Relaxed point defects in CuInHgTe3 (C2221)

Each is one defect in a periodic cell, named by the atoms that it adds and removes. Nearby atoms may have rearranged, and its site needn't be the most stable one. Unless it was free, the lattice is the bulk crystal's, which may come from another functional.

Sb in place of one Te atom (Cu20Hg20In20SbTe59, charge -1), relaxed in r2SCAN+rVV10:
120
Lattice="-3.1413 -9.5235 -12.5807 -3.1413 9.5235 -12.5807 12.5651 0 -12.5807" pbc="T T T"
Cu 6.285 1.491 -32.998
Te 7.745 3.04 -31.57
Te 4.894 -0.005 -31.446
Te 7.744 -3.031 -31.334
Cu 6.282 -1.489 -29.879
In 3.139 1.558 -29.876
Hg 6.283 4.748 -29.87
Te 4.819 -3.038 -28.436
Te 7.97 6.455 -28.425
Te 1.384 -0.005 -28.307
Te 7.666 -0.008 -28.311
Te 7.967 -6.5 -28.174
Te 4.819 3.027 -28.175
Hg 6.288 -4.738 -26.737
In 3.137 -1.564 -26.729
Cu 0.011 1.495 -26.737
Cu 6.277 1.472 -26.737
Te 4.586 -6.481 -25.293
Te 1.472 3.036 -25.29
Te 7.76 3.022 -25.333
Te -1.374 -0.003 -25.187
Te 4.894 -0.011 -25.156
Te 1.448 -3.036 -25.039
Te 7.754 -3.036 -25.032
Te 4.628 6.494 -25.028
In 6.268 -7.954 -23.591
Hg 3.122 -4.785 -23.589
Hg 9.429 -4.805 -23.593
Cu -0.015 -1.485 -23.594
Cu 6.286 -1.494 -23.588
In -3.129 1.533 -23.61
In 3.145 1.558 -23.579
In 9.419 1.587 -23.585
Hg -0.001 4.727 -23.587
Hg 6.316 4.704 -23.62
Cu 9.361 8.101 -23.514
Te -1.461 -3.062 -22.162
Te 4.813 -3.033 -22.148
Te 1.683 6.487 -22.145
Te 7.939 6.487 -22.12
Te -4.888 0.024 -21.986
Te 1.382 -0.008 -22.025
Te 7.668 0.001 -22.023
Te 1.68 -6.496 -21.875
Te 7.963 -6.499 -21.88
Te -1.469 3.022 -21.891
Te 4.829 3.036 -21.883
In -3.117 -1.578 -20.464
Cu -0.003 1.474 -20.453
Hg 9.463 4.766 -20.481
Cu 3.14 -8.039 -20.435
Hg -0.006 -4.715 -20.449
Hg 6.283 -4.727 -20.448
In 3.142 -1.547 -20.442
In 9.42 -1.547 -20.439
Cu 6.291 1.492 -20.442
Hg 3.138 4.783 -20.438
In 6.268 7.955 -20.423
Te -1.673 -6.495 -19.006
Te 4.606 -6.491 -19.003
Te 1.447 3.028 -19.002
Te 7.759 3.034 -19.006
Te -1.385 -0.012 -18.871
Te 4.904 0.003 -18.868
Te 1.473 -3.03 -18.736
Te 7.734 -3.027 -18.743
Te -1.669 6.481 -18.732
Te 4.595 6.481 -18.722
In -0.013 -7.974 -17.288
Hg -3.149 -4.796 -17.312
Hg 3.141 -4.79 -17.297
Cu 0 -1.492 -17.294
Cu 6.276 -1.485 -17.285
In -3.134 1.557 -17.296
In 3.137 1.56 -17.303
In 9.429 1.552 -17.302
Hg -0.009 4.71 -17.258
Hg 6.283 4.714 -17.296
Cu 3.133 8.031 -17.287
Te -1.47 -3.037 -15.855
Te 1.675 6.489 -15.854
Te 4.819 -3.035 -15.844
Te 1.383 0 -15.727
Te 7.669 -0.001 -15.725
Te 1.681 -6.493 -15.596
Te -1.493 3.025 -15.574
Te 4.814 3.02 -15.588
Cu -3.133 -8.06 -14.163
Hg -0.002 -4.734 -14.153
In 9.445 -1.568 -14.175
Cu 0.009 1.5 -14.152
Hg 3.106 4.776 -14.15
Hg 6.296 -4.724 -14.143
In 3.137 -1.551 -14.148
In -3.134 -1.544 -14.148
Cu 6.282 1.476 -14.15
In -0.042 7.884 -14.092
Hg -2.999 4.9 -14.013
Te -1.679 -6.502 -12.719
Te 1.458 3.024 -12.679
Te -1.381 0.007 -12.574
Te 4.905 -0.012 -12.573
Te 11.165 0.015 -12.572
Te 1.459 -3.032 -12.445
Sb -1.762 6.608 -12.35
Hg -0.142 4.826 -11.157
Cu -0.011 -1.488 -10.997
Cu 6.295 -1.493 -11.008
In 3.145 1.556 -11.005
Te -1.471 -3.039 -9.558
Te 1.388 -0.011 -9.433
Te 7.667 -0.001 -9.428
Te -1.42 3.018 -9.32
Hg 0.008 -4.733 -7.859
In 3.142 -1.564 -7.857
Cu 0.002 1.469 -7.854
Te -1.374 -0.019 -6.277
Te 4.896 -0.004 -6.283
Cu 0.002 -1.508 -4.696
Te 1.405 -0.019 -3.145
